Relaxed structures from a DFT study of these cases:
- Hf on In's site with added H near the interface of amorphous Al2O3 on bixbyite In2O3(001)
- Hf on In's site near the interface of amorphous Al2O3 on bixbyite In2O3(001)

They can include metastable forms and reference structures, such as a clean host or a free molecule. Learned potentials proposed many of the starting structures, and made any amorphous part.

A periodic cell (Al44HHfIn47O138, charge +2), relaxed in r2SCAN:
231
Lattice="10.1571 0 0 0 10.1571 0 0 0 26.5713" pbc="T T T"
O 6.496 4.035 0.126
O 1.974 4.553 0.276
O 3.879 9.487 0.346
In 2.683 7.782 0.928
In 0.215 9.839 1.045
In 7.881 2.704 1.1
In 0.081 4.984 1.051
In 7.594 7.764 1.117
In 5.296 0.586 1.228
In 2.705 2.8 1.209
In 5.338 5.438 1.233
O 9.317 1.245 2.093
O 1.182 6.446 2.146
O 6.308 9.106 2.125
O 4.197 4.048 2.228
O 3.998 6.802 2.326
O 1.711 9.175 2.411
O 3.661 1.348 2.537
O 8.745 4.145 2.482
O 6.785 6.348 2.52
O 9.063 8.66 2.471
O 6.507 1.748 2.621
O 1.379 3.632 2.675
In 7.822 0.126 3.295
In 2.643 5.256 3.28
In 9.973 2.687 3.648
In 0.469 7.773 3.636
In 5.51 7.769 3.634
In 4.908 2.681 3.732
In 2.654 0.166 3.961
In 7.787 5.234 4.038
O 4.002 8.733 4.746
O 1.338 1.722 4.83
O 6.426 3.691 4.807
O 9.104 6.815 4.846
O 6.784 9.204 4.849
O 8.734 1.278 4.862
O 3.632 4.147 4.903
O 1.725 6.353 4.883
O 6.313 6.449 5.24
O 1.245 9.12 5.211
O 4.086 1.348 5.277
O 9.198 4.04 5.275
In 0.145 0.521 6.181
In 2.674 2.715 6.202
In 7.753 2.685 6.178
In 5.186 4.907 6.188
In 0.162 5.587 6.208
In 2.677 7.783 6.176
In 7.731 7.79 6.185
In 5.216 9.967 6.171
O 9.158 9.162 7.138
O 6.322 1.355 7.174
O 4.098 6.443 7.199
O 1.259 4.067 7.252
O 6.75 4.102 7.512
O 3.635 9.206 7.537
O 1.693 1.289 7.583
O 1.345 6.835 7.643
O 6.408 8.749 7.625
O 9.08 1.759 7.666
O 3.991 3.672 7.684
O 8.748 6.397 7.657
In 7.732 0.175 8.383
In 2.686 5.261 8.426
In 9.985 7.894 8.648
In 0.477 2.705 8.729
In 5.538 2.68 8.731
In 4.866 7.797 8.722
In 7.664 5.221 8.992
In 2.677 0.172 9.077
O 6.471 6.817 9.833
O 6.793 1.293 9.941
O 4 1.732 9.919
O 9.139 3.844 9.888
O 1.322 8.773 9.908
O 8.714 9.188 9.917
O 3.651 6.388 9.966
O 1.666 4.167 10.056
O 6.355 4.06 10.277
O 4.111 9.163 10.299
O 1.223 1.405 10.358
O 9.479 6.56 10.534
H 10.021 7.143 11.096
In 5.182 0.559 11.33
In 7.747 2.721 11.266
In 5.247 5.598 11.285
In 2.731 7.86 11.301
In 7.621 7.892 11.291
In 0.114 10.022 11.32
In 2.706 2.647 11.364
Hf 0.197 4.763 11.365
O 4.111 4.042 12.166
O 1.184 6.371 12.309
O 6.241 9.173 12.27
O 9.153 1.405 12.373
O 6.405 1.847 12.633
O 8.796 4.176 12.564
O 6.806 6.375 12.584
O 9.1 8.754 12.613
O 1.31 3.645 12.738
O 4.028 6.883 12.684
O 1.68 9.158 12.668
O 3.612 1.296 12.843
In 2.762 5.295 13.407
In 7.649 0.154 13.47
In 4.911 2.719 13.904
In 0.413 7.734 13.852
In 9.976 2.681 13.989
In 5.504 7.739 13.981
In 7.853 5.318 14.157
In 2.566 0.048 14.31
O 3.774 4.21 14.811
O 8.908 6.985 14.857
O 7 8.939 14.885
O 4.161 9.028 15.013
O 1.069 1.395 15.084
O 6.713 3.561 15.085
O 8.684 1.141 15.2
O 5.823 1.201 15.179
O 6.079 6.106 15.231
O 2.113 6.309 15.209
O 9.338 4.187 15.288
O 1.112 8.917 15.453
Al 7.243 1.995 15.806
Al 8.019 8.072 15.974
Al 4.785 0.125 16.105
Al 0 0.164 16.127
O 3.357 1.173 16.229
Al 6.053 4.732 16.293
Al 3.052 4.895 16.302
O 1.577 3.859 16.385
Al 1.932 2.093 16.749
Al 0.033 4.763 16.723
Al 1.68 7.28 16.693
O 9.144 9.065 16.938
O 4.634 4.079 17.11
O 0.107 6.494 17.177
O 7.067 7.571 17.35
O 7.497 4.858 17.391
O 0.65 1.077 17.542
O 7.294 2.055 17.554
O 2.849 6.105 17.62
O 5.593 9.881 17.581
O 1.47 8.492 18.024
O 9.772 3.916 18.308
O 2.462 2.796 18.449
Al 8.012 3.44 18.445
Al 7.612 6.303 18.416
Al 9.876 8.142 18.393
Al 4.188 3.2 18.575
Al 5.865 8.277 18.588
Al 6.512 0.802 18.728
O 4.144 7.981 18.957
Al 0.768 0.71 19.295
O 5.012 1.801 19.367
Al 1.106 3.595 19.363
Al 3.357 6.215 19.403
O 6.223 6.589 19.398
Al 2.613 8.719 19.357
O 8.92 6.949 19.454
O 6.83 9.397 19.601
O 9.751 9.541 19.617
O 6.931 3.918 19.719
O 4.296 4.57 19.656
O 2.471 0.274 19.754
O 7.724 1.457 20.015
O 0.317 2.202 20.177
O 1.89 4.891 20.247
O 2.111 7.328 20.297
Al 5.954 5.326 20.609
Al 8.243 9.841 20.669
Al 3.951 1.017 20.778
Al 6.513 2.574 20.923
O 4.304 6.272 21.212
Al 8.584 6.79 21.268
Al 3.713 4.248 21.431
O 3.118 2.486 21.507
Al 9.299 2.281 21.59
Al 1.674 6.174 21.645
O 5.561 1.229 21.728
O 7.323 5.685 21.741
O 5.467 3.95 21.791
O 7.914 8.378 21.801
O 3.753 9.504 21.766
O 9.184 0.548 22.015
O 10.068 6.122 22.008
O 7.786 2.96 22.1
Al 4.008 7.728 22.197
O 0.178 3.402 22.52
O 2.519 4.687 22.698
Al 1.857 2.868 22.829
O 1.506 0.986 22.942
O 2.415 7.363 22.859
Al 6.956 4.242 23.089
Al 2.947 0.003 23.198
Al 6.959 8.301 23.344
Al 0.021 0.085 23.399
Al 9.971 4.965 23.412
Al 5.748 1.192 23.476
O 5.235 7.747 23.492
O 0.124 8.58 23.951
O 6.917 10.028 23.978
O 4.123 0.932 24.116
O 6.184 2.737 24.161
O 8.447 4.674 24.175
O 6.134 5.395 24.172
O 7.963 7.38 24.438
Al 1.768 7.718 24.532
O 1.688 3.164 24.613
O 0.867 5.89 24.569
O 2.505 9.364 24.655
O 9.508 1.065 24.779
Al 4.848 6.38 24.884
Al 2.347 4.891 25.155
O 4.129 4.607 25.331
Al 7.503 5.799 25.259
Al 7.941 0.362 25.369
O 3.149 6.828 25.444
Al 9.464 7.778 25.388
Al 0.484 2.262 25.566
Al 5.288 3.285 25.568
Al 3.242 0.485 25.741
O 6.036 6.753 26.29
O 0.887 8.086 26.329
O 8.624 9.156 26.306
O 4.237 2.022 26.428
O 1.605 1.183 26.529
O 6.961 1.178 26.519
O 8.802 6.347 26.544
O 9.609 3.233 26.562

A periodic cell (Al44HHfIn47O138, charge +2), relaxed in r2SCAN:
231
Lattice="10.1571 0 0 0 10.1571 0 0 0 26.5713" pbc="T T T"
O 6.507 4.044 0.119
O 1.98 4.545 0.285
O 3.889 9.488 0.346
In 2.691 7.785 0.935
In 0.222 9.843 1.049
In 7.889 2.708 1.103
In 0.09 4.983 1.062
In 7.603 7.767 1.124
In 5.304 0.588 1.234
In 2.714 2.799 1.222
In 5.348 5.441 1.24
O 9.325 1.25 2.092
O 1.199 6.447 2.144
O 6.315 9.11 2.13
O 4.21 4.048 2.232
O 4.009 6.804 2.33
O 1.722 9.178 2.409
O 3.672 1.349 2.541
O 8.754 4.144 2.482
O 6.795 6.349 2.52
O 9.074 8.666 2.467
O 6.516 1.755 2.623
O 1.389 3.634 2.686
In 7.831 0.13 3.3
In 2.658 5.257 3.292
In 0.481 7.772 3.632
In 5.52 7.769 3.643
In 4.922 2.685 3.743
In 9.981 2.684 3.658
In 2.665 0.165 3.965
In 7.797 5.234 4.039
O 1.345 1.712 4.834
O 6.441 3.691 4.825
O 9.115 6.815 4.816
O 4.01 8.735 4.75
O 8.741 1.275 4.866
O 3.653 4.152 4.91
O 1.736 6.355 4.887
O 6.798 9.204 4.852
O 6.325 6.448 5.235
O 1.253 9.115 5.205
O 4.097 1.348 5.277
O 9.209 4.037 5.272
In 0.147 0.497 6.186
In 2.684 2.715 6.196
In 7.768 2.694 6.197
In 5.218 4.909 6.207
In 0.164 5.593 6.204
In 2.678 7.789 6.186
In 7.756 7.786 6.182
In 5.229 9.969 6.173
O 6.329 1.362 7.177
O 1.265 4.058 7.24
O 4.112 6.452 7.191
O 9.186 9.129 7.17
O 3.649 9.21 7.54
O 1.709 1.285 7.578
O 9.09 1.732 7.65
O 6.785 4.117 7.56
O 8.745 6.381 7.592
O 6.418 8.744 7.619
O 4.007 3.675 7.682
O 1.346 6.833 7.652
In 7.744 0.153 8.366
In 2.698 5.271 8.391
In 0.486 2.684 8.708
In 5.551 2.694 8.739
In 4.873 7.803 8.725
In 9.965 7.823 8.73
In 7.735 5.261 9.049
In 2.686 0.174 9.075
O 6.767 1.248 9.924
O 3.999 1.748 9.937
O 9.167 3.698 9.906
O 6.429 6.831 9.858
O 1.328 8.79 9.897
O 8.725 9.22 9.94
O 1.672 4.228 10.027
O 3.633 6.394 9.956
O 6.393 4.061 10.313
O 4.099 9.163 10.307
O 1.228 1.41 10.359
O 9.255 6.422 10.389
In 7.767 2.634 11.195
Hf 0.2 4.918 11.219
In 5.175 0.531 11.328
In 5.221 5.602 11.257
In 7.713 7.841 11.28
In 2.705 7.854 11.285
In 0.121 10.02 11.307
In 2.663 2.661 11.361
H 7.918 5.092 12.12
O 4.066 4.049 12.151
O 1.207 6.412 12.289
O 6.264 9.127 12.262
O 9.166 1.471 12.401
O 8.613 4.43 12.424
O 6.411 1.836 12.616
O 6.867 6.282 12.578
O 1.175 3.694 12.693
O 4.042 6.879 12.677
O 9.088 8.823 12.651
O 1.682 9.178 12.667
O 3.596 1.308 12.85
In 2.735 5.298 13.392
In 7.639 0.152 13.468
In 0.399 7.757 13.806
In 4.909 2.723 13.877
In 10.043 2.635 14.018
In 5.499 7.749 13.964
In 2.58 0.03 14.309
In 7.834 5.36 14.338
O 3.755 4.195 14.794
O 8.91 7.035 14.879
O 6.978 8.948 14.9
O 4.166 9.023 15.015
O 1.093 1.359 15.11
O 6.707 3.57 15.104
O 8.694 1.141 15.209
O 5.821 1.207 15.166
O 9.366 4.185 15.245
O 2.104 6.278 15.212
O 6.021 6.11 15.264
O 1.108 8.886 15.454
Al 7.241 1.989 15.804
Al 8.015 8.115 15.997
Al 0.018 0.143 16.146
Al 4.798 0.119 16.104
O 3.37 1.157 16.256
Al 6.007 4.721 16.319
Al 3.031 4.886 16.287
O 1.571 3.826 16.378
Al 0.043 4.744 16.72
Al 1.659 7.269 16.682
Al 1.947 2.07 16.777
O 9.145 9.077 16.966
O 4.598 4.056 17.113
O 0.093 6.471 17.171
O 7.486 4.85 17.378
O 7.076 7.567 17.355
O 0.655 1.062 17.559
O 7.282 2.049 17.55
O 2.83 6.089 17.616
O 5.607 9.87 17.576
O 1.46 8.475 18.026
O 9.762 3.897 18.294
Al 8.002 3.426 18.446
Al 7.619 6.295 18.416
Al 9.873 8.142 18.416
O 2.449 2.787 18.463
Al 4.172 3.187 18.588
Al 5.864 8.266 18.593
Al 6.506 0.794 18.732
O 4.14 7.969 18.945
Al 0.767 0.707 19.315
O 5.004 1.787 19.366
Al 1.093 3.594 19.367
Al 3.332 6.198 19.4
O 6.224 6.579 19.391
Al 2.614 8.711 19.352
O 8.922 6.942 19.461
O 6.824 9.39 19.61
O 9.75 9.538 19.634
O 6.924 3.917 19.714
O 4.285 4.561 19.661
O 2.47 0.265 19.759
O 7.718 1.455 20.008
O 0.31 2.203 20.186
O 1.87 4.904 20.229
O 2.112 7.33 20.304
Al 5.953 5.329 20.613
Al 8.237 9.84 20.68
Al 3.955 1.008 20.786
Al 6.518 2.574 20.926
O 4.308 6.269 21.212
Al 8.587 6.789 21.279
Al 3.726 4.242 21.44
O 3.124 2.483 21.508
Al 9.307 2.283 21.608
Al 1.675 6.173 21.65
O 5.567 1.228 21.73
O 7.324 5.683 21.739
O 5.474 3.947 21.793
O 7.914 8.377 21.807
O 3.759 9.503 21.77
O 9.181 0.549 22.023
O 10.069 6.12 22.016
O 7.792 2.965 22.097
Al 4.01 7.724 22.2
O 0.184 3.402 22.53
O 2.517 4.686 22.682
Al 1.864 2.867 22.833
O 1.509 0.983 22.939
O 2.419 7.361 22.864
Al 6.962 4.242 23.094
Al 2.95 0.001 23.202
Al 0.025 0.082 23.404
Al 9.976 4.966 23.422
Al 6.961 8.3 23.354
Al 5.751 1.192 23.481
O 5.237 7.748 23.495
O 0.127 8.577 23.953
O 6.921 10.029 23.982
O 4.125 0.934 24.116
O 6.189 2.738 24.16
O 8.45 4.673 24.179
O 6.139 5.398 24.171
O 7.968 7.376 24.441
Al 1.773 7.717 24.54
O 1.7 3.164 24.615
O 0.877 5.885 24.573
O 2.509 9.365 24.66
O 9.515 1.068 24.782
Al 4.852 6.379 24.889
Al 2.353 4.891 25.17
O 4.134 4.605 25.324
Al 7.505 5.796 25.27
Al 7.947 0.366 25.373
Al 9.466 7.779 25.394
O 3.154 6.827 25.451
Al 0.493 2.264 25.571
Al 5.295 3.286 25.571
Al 3.248 0.488 25.746
O 6.04 6.753 26.292
O 0.893 8.085 26.329
O 8.628 9.159 26.307
O 4.244 2.024 26.431
O 1.613 1.184 26.532
O 6.965 1.185 26.519
O 8.808 6.348 26.548
O 9.617 3.238 26.561

A periodic cell (Al44HHfIn47O138, charge +2), relaxed in r2SCAN:
231
Lattice="10.1571 0 0 0 10.1571 0 0 0 26.5713" pbc="T T T"
O 6.5 4.035 0.126
O 1.978 4.55 0.274
O 3.886 9.486 0.344
In 2.691 7.78 0.924
In 0.087 4.983 1.046
In 0.218 9.839 1.037
In 7.887 2.704 1.097
In 7.595 7.764 1.111
In 5.301 0.587 1.225
In 2.71 2.803 1.208
In 5.34 5.438 1.23
O 9.323 1.245 2.089
O 1.194 6.438 2.144
O 6.31 9.107 2.124
O 4.203 4.05 2.236
O 4.003 6.802 2.329
O 1.717 9.172 2.399
O 3.667 1.352 2.533
O 8.755 4.142 2.479
O 6.789 6.347 2.513
O 9.067 8.661 2.459
O 6.51 1.752 2.62
O 1.39 3.627 2.683
In 7.826 0.126 3.288
In 2.651 5.253 3.29
In 9.978 2.683 3.649
In 0.471 7.766 3.617
In 5.517 7.768 3.634
In 4.915 2.683 3.734
In 2.657 0.169 3.946
In 7.799 5.236 4.028
O 4.007 8.743 4.737
O 1.336 1.713 4.837
O 6.439 3.69 4.814
O 9.11 6.815 4.814
O 6.793 9.204 4.848
O 8.73 1.276 4.855
O 3.644 4.152 4.923
O 1.731 6.345 4.895
O 6.33 6.448 5.228
O 1.241 9.116 5.181
O 4.091 1.347 5.269
O 9.209 4.033 5.277
In 0.127 0.482 6.165
In 2.684 2.699 6.198
In 7.751 2.688 6.188
In 5.235 4.906 6.196
In 0.145 5.595 6.204
In 2.669 7.815 6.161
In 7.751 7.79 6.182
In 5.227 9.972 6.169
O 6.31 1.367 7.184
O 4.133 6.481 7.162
O 9.178 9.126 7.172
O 1.247 4.05 7.301
O 3.64 9.213 7.535
O 1.696 1.269 7.565
O 9.061 1.713 7.628
O 6.792 4.124 7.561
O 8.746 6.384 7.599
O 1.337 6.854 7.627
O 6.409 8.748 7.616
O 4.009 3.68 7.677
In 2.712 5.311 8.261
In 7.724 0.151 8.383
In 0.439 2.625 8.683
In 4.866 7.811 8.732
In 9.954 7.824 8.746
In 5.561 2.708 8.761
In 2.69 0.18 9.078
In 7.737 5.277 9.064
O 6.792 1.291 9.937
O 3.996 1.751 9.948
O 9.269 3.72 9.915
O 6.398 6.834 9.851
O 1.321 8.805 9.896
O 8.713 9.211 9.936
O 3.581 6.333 9.967
O 1.789 4.436 10.187
O 1.23 1.451 10.341
O 6.426 4.072 10.311
O 4.095 9.154 10.3
O 9.206 6.423 10.413
H 2.501 5.042 10.512
In 5.196 0.54 11.327
In 7.777 2.69 11.271
In 5.259 5.605 11.297
In 7.693 7.836 11.302
In 2.689 7.869 11.305
In 0.103 10.024 11.312
Hf 0.031 4.923 11.385
In 2.672 2.595 11.45
O 4.074 4.054 12.133
O 1.168 6.411 12.317
O 6.262 9.153 12.25
O 9.166 1.421 12.379
O 6.404 1.843 12.633
O 8.745 4.216 12.585
O 6.788 6.38 12.618
O 9.081 8.806 12.647
O 1.266 3.675 12.711
O 4.005 6.881 12.669
O 1.67 9.201 12.66
O 3.623 1.281 12.87
In 2.727 5.292 13.41
In 7.639 0.146 13.474
In 0.378 7.768 13.824
In 4.921 2.718 13.912
In 9.991 2.694 13.986
In 5.497 7.736 13.966
In 7.828 5.326 14.196
In 2.562 0.036 14.33
O 3.755 4.188 14.796
O 8.898 6.995 14.861
O 6.977 8.941 14.898
O 4.16 9.02 15.014
O 1.07 1.396 15.088
O 6.707 3.562 15.099
O 8.684 1.139 15.2
O 5.824 1.202 15.186
O 2.137 6.291 15.227
O 9.334 4.186 15.295
O 6.049 6.105 15.253
O 1.101 8.908 15.445
Al 7.247 1.993 15.81
Al 8.01 8.081 15.979
Al 4.792 0.114 16.105
Al 10.15 0.166 16.126
O 3.356 1.157 16.239
Al 6.044 4.73 16.311
Al 3.05 4.893 16.296
O 1.576 3.851 16.389
Al 0.035 4.756 16.728
Al 1.679 7.268 16.694
Al 1.933 2.086 16.752
O 9.14 9.067 16.941
O 4.622 4.068 17.107
O 0.104 6.489 17.177
O 7.494 4.853 17.398
O 7.071 7.569 17.357
O 0.648 1.072 17.544
O 7.296 2.052 17.558
O 2.845 6.093 17.631
O 5.596 9.875 17.584
O 1.47 8.487 18.02
O 9.773 3.914 18.315
Al 7.615 6.301 18.42
Al 9.875 8.139 18.391
O 2.459 2.787 18.455
Al 8.014 3.435 18.45
Al 4.183 3.193 18.577
Al 5.866 8.272 18.592
Al 6.512 0.798 18.73
O 4.145 7.976 18.959
Al 0.769 0.707 19.296
O 5.012 1.795 19.368
Al 1.107 3.59 19.368
Al 3.36 6.209 19.404
O 6.225 6.585 19.402
Al 2.612 8.712 19.354
O 8.924 6.946 19.457
O 6.83 9.393 19.606
O 9.753 9.537 19.618
O 6.932 3.913 19.723
O 4.298 4.563 19.658
O 2.472 0.267 19.756
O 7.725 1.453 20.017
O 0.318 2.197 20.181
O 1.893 4.882 20.258
O 2.112 7.323 20.297
Al 5.956 5.321 20.611
Al 8.245 9.837 20.67
Al 3.952 1.011 20.778
Al 6.514 2.57 20.925
O 4.305 6.268 21.213
Al 8.587 6.786 21.27
Al 3.714 4.243 21.433
O 3.12 2.481 21.508
Al 9.301 2.277 21.592
Al 1.677 6.171 21.646
O 5.561 1.225 21.728
O 7.325 5.681 21.743
O 5.469 3.946 21.795
O 7.917 8.374 21.802
O 3.756 9.501 21.767
O 9.185 0.544 22.018
O 10.07 6.118 22.01
O 7.788 2.956 22.102
Al 4.01 7.725 22.196
O 0.181 3.397 22.523
O 2.525 4.683 22.707
Al 1.86 2.863 22.829
O 1.509 0.981 22.942
O 2.418 7.36 22.86
Al 6.959 4.239 23.088
Al 2.95 0 23.198
Al 6.962 8.297 23.343
Al 0.024 0.08 23.398
Al 9.973 4.962 23.412
Al 5.749 1.189 23.476
O 5.237 7.743 23.491
O 0.127 8.575 23.95
O 6.918 10.025 23.978
O 4.125 0.929 24.117
O 6.188 2.732 24.162
O 8.45 4.669 24.176
O 6.136 5.39 24.174
O 7.966 7.375 24.437
Al 1.771 7.715 24.532
O 1.694 3.158 24.614
O 0.869 5.886 24.57
O 2.507 9.362 24.657
O 9.512 1.062 24.78
Al 4.851 6.379 24.882
Al 2.351 4.885 25.15
O 4.133 4.606 25.335
Al 7.506 5.795 25.259
Al 7.944 0.36 25.366
O 3.153 6.827 25.444
Al 9.467 7.773 25.385
Al 0.488 2.258 25.565
Al 5.293 3.285 25.567
Al 3.245 0.484 25.741
O 6.038 6.752 26.289
O 0.89 8.081 26.328
O 8.627 9.153 26.301
O 4.241 2.022 26.428
O 1.609 1.181 26.529
O 6.967 1.176 26.519
O 8.805 6.343 26.544
O 9.615 3.232 26.559

A periodic cell (Al44HHfIn47O138, charge +2), relaxed in r2SCAN:
231
Lattice="10.1571 0 0 0 10.1571 0 0 0 26.5713" pbc="T T T"
O 6.504 4.036 0.127
O 1.987 4.538 0.291
O 3.893 9.485 0.351
In 2.696 7.782 0.94
In 7.893 2.703 1.105
In 0.094 4.976 1.071
In 7.61 7.763 1.128
In 0.228 9.841 1.054
In 5.31 0.585 1.236
In 2.718 2.791 1.23
In 5.358 5.439 1.25
O 9.329 1.247 2.095
O 1.203 6.443 2.148
O 6.32 9.105 2.131
O 4.212 4.045 2.236
O 4.014 6.801 2.334
O 1.726 9.175 2.413
O 3.676 1.344 2.547
O 8.754 4.141 2.486
O 6.802 6.349 2.526
O 9.079 8.663 2.47
O 6.519 1.751 2.624
O 1.389 3.631 2.689
In 7.834 0.127 3.303
In 2.66 5.254 3.297
In 0.482 7.767 3.638
In 5.522 7.769 3.649
In 4.925 2.681 3.748
In 9.982 2.681 3.664
In 2.667 0.162 3.974
In 7.797 5.23 4.048
O 1.346 1.71 4.84
O 6.44 3.688 4.829
O 9.114 6.812 4.822
O 4.01 8.731 4.759
O 8.741 1.274 4.867
O 3.653 4.148 4.913
O 1.734 6.351 4.893
O 6.796 9.203 4.853
O 6.32 6.447 5.243
O 1.252 9.111 5.209
O 4.098 1.347 5.284
O 9.209 4.033 5.277
In 0.145 0.494 6.188
In 2.684 2.716 6.204
In 7.768 2.69 6.204
In 5.209 4.908 6.215
In 0.162 5.588 6.212
In 2.675 7.784 6.195
In 7.753 7.787 6.187
In 5.229 9.969 6.182
O 6.331 1.36 7.188
O 1.264 4.056 7.247
O 4.098 6.442 7.206
O 9.181 9.131 7.174
O 3.642 9.209 7.546
O 1.712 1.278 7.58
O 9.096 1.725 7.649
O 6.778 4.117 7.556
O 8.737 6.379 7.598
O 6.418 8.749 7.623
O 3.999 3.675 7.695
O 1.341 6.827 7.661
In 7.744 0.159 8.39
In 2.682 5.264 8.428
In 0.493 2.671 8.71
In 5.554 2.696 8.746
In 4.872 7.797 8.717
In 9.959 7.822 8.723
In 7.705 5.267 9.05
In 2.688 0.187 9.085
O 6.779 1.273 9.946
O 9.114 3.675 9.869
O 6.419 6.831 9.85
O 1.332 8.775 9.915
O 8.724 9.195 9.942
O 4.002 1.766 9.951
O 1.637 4.183 10.043
O 3.631 6.399 9.983
O 6.359 4.067 10.311
O 4.131 9.192 10.289
O 1.241 1.414 10.378
O 9.249 6.394 10.399
Hf 0.06 4.768 11.237
In 5.186 0.561 11.341
In 7.726 2.683 11.269
In 5.225 5.603 11.286
In 7.682 7.829 11.288
In 2.777 7.923 11.297
In 0.123 10.019 11.32
In 2.687 2.705 11.37
H 0.381 7.06 11.508
O 0.986 6.549 12.093
O 4.103 4.063 12.234
O 6.253 9.146 12.258
O 9.17 1.412 12.383
O 8.762 4.169 12.559
O 6.762 6.381 12.607
O 9.101 8.766 12.639
O 6.401 1.823 12.658
O 1.296 3.84 12.735
O 3.957 6.871 12.711
O 1.686 9.176 12.673
O 3.58 1.345 12.864
In 7.661 0.131 13.455
In 2.743 5.302 13.49
In 4.907 2.737 13.908
In 9.968 2.741 13.95
In 0.383 7.797 13.929
In 5.49 7.752 13.973
In 7.838 5.341 14.152
In 2.534 0.087 14.317
O 3.814 4.279 14.895
O 8.845 7.022 14.875
O 6.946 8.986 14.913
O 1.825 6.521 14.968
O 4.128 9.03 15.01
O 1.045 1.492 15.086
O 6.714 3.569 15.081
O 8.661 1.145 15.201
O 5.773 1.237 15.211
O 9.326 4.214 15.279
O 6.063 6.119 15.251
O 1.056 9.064 15.456
Al 7.221 1.993 15.803
Al 7.973 8.106 15.986
Al 4.763 0.117 16.108
Al 10.095 0.217 16.129
O 3.325 1.165 16.236
Al 6.073 4.735 16.293
O 1.579 3.88 16.367
Al 3.162 4.683 16.475
Al 1.671 7.259 16.64
Al 1.893 2.082 16.724
Al 0.022 4.773 16.709
O 9.116 9.079 16.954
O 4.716 3.986 17.173
O 0.113 6.492 17.175
O 7.507 4.86 17.397
O 7.047 7.567 17.357
O 2.882 6.093 17.503
O 0.625 1.094 17.553
O 7.297 2.043 17.555
O 5.574 9.873 17.589
O 1.488 8.464 17.989
O 9.772 3.905 18.286
O 2.478 2.827 18.411
Al 8.011 3.433 18.437
Al 7.62 6.309 18.416
Al 9.887 8.14 18.374
Al 4.215 3.142 18.639
Al 5.858 8.262 18.59
Al 6.527 0.779 18.726
O 4.137 7.937 18.93
Al 0.773 0.706 19.299
Al 1.1 3.6 19.34
Al 2.62 8.713 19.326
O 5.026 1.753 19.396
Al 3.329 6.195 19.392
O 6.233 6.576 19.406
O 8.931 6.949 19.448
O 6.838 9.377 19.599
O 9.771 9.529 19.615
O 2.484 0.267 19.738
O 6.925 3.89 19.717
O 4.286 4.554 19.664
O 7.736 1.434 20.019
O 0.336 2.206 20.173
O 1.865 4.941 20.159
O 2.122 7.343 20.292
Al 5.974 5.317 20.615
Al 8.258 9.826 20.669
Al 3.97 0.99 20.803
Al 6.534 2.551 20.935
O 4.313 6.258 21.216
Al 8.599 6.784 21.266
O 3.14 2.482 21.498
Al 3.755 4.242 21.451
Al 9.317 2.272 21.591
Al 1.681 6.176 21.63
O 5.579 1.216 21.748
O 7.346 5.67 21.736
O 5.492 3.939 21.798
O 7.926 8.37 21.802
O 3.764 9.498 21.77
O 9.208 0.537 22.01
O 10.081 6.118 22.006
O 7.805 2.949 22.104
Al 4.019 7.717 22.2
O 0.188 3.397 22.514
O 2.503 4.685 22.636
Al 1.867 2.866 22.819
O 1.525 0.983 22.94
O 2.425 7.357 22.858
Al 6.981 4.233 23.099
Al 2.961 10.152 23.208
Al 0.038 0.08 23.403
Al 9.992 4.961 23.413
Al 6.974 8.296 23.351
Al 5.765 1.184 23.495
O 5.248 7.742 23.491
O 0.138 8.575 23.954
O 6.936 10.022 23.986
O 4.136 0.926 24.124
O 6.201 2.734 24.168
O 8.468 4.67 24.178
O 6.155 5.393 24.171
O 7.979 7.375 24.442
Al 1.782 7.71 24.537
O 1.699 3.174 24.602
O 0.89 5.884 24.568
O 2.518 9.358 24.663
O 9.525 1.067 24.778
Al 4.863 6.37 24.888
Al 2.357 4.893 25.183
O 4.136 4.597 25.3
Al 7.519 5.795 25.267
Al 7.96 0.362 25.376
Al 9.477 7.779 25.396
O 3.163 6.82 25.451
Al 0.5 2.268 25.567
Al 5.297 3.282 25.573
Al 3.253 0.484 25.751
O 6.048 6.744 26.293
O 0.903 8.081 26.331
O 8.64 9.156 26.31
O 4.248 2.021 26.434
O 1.619 1.185 26.527
O 6.973 1.179 26.52
O 8.817 6.345 26.55
O 9.622 3.235 26.562
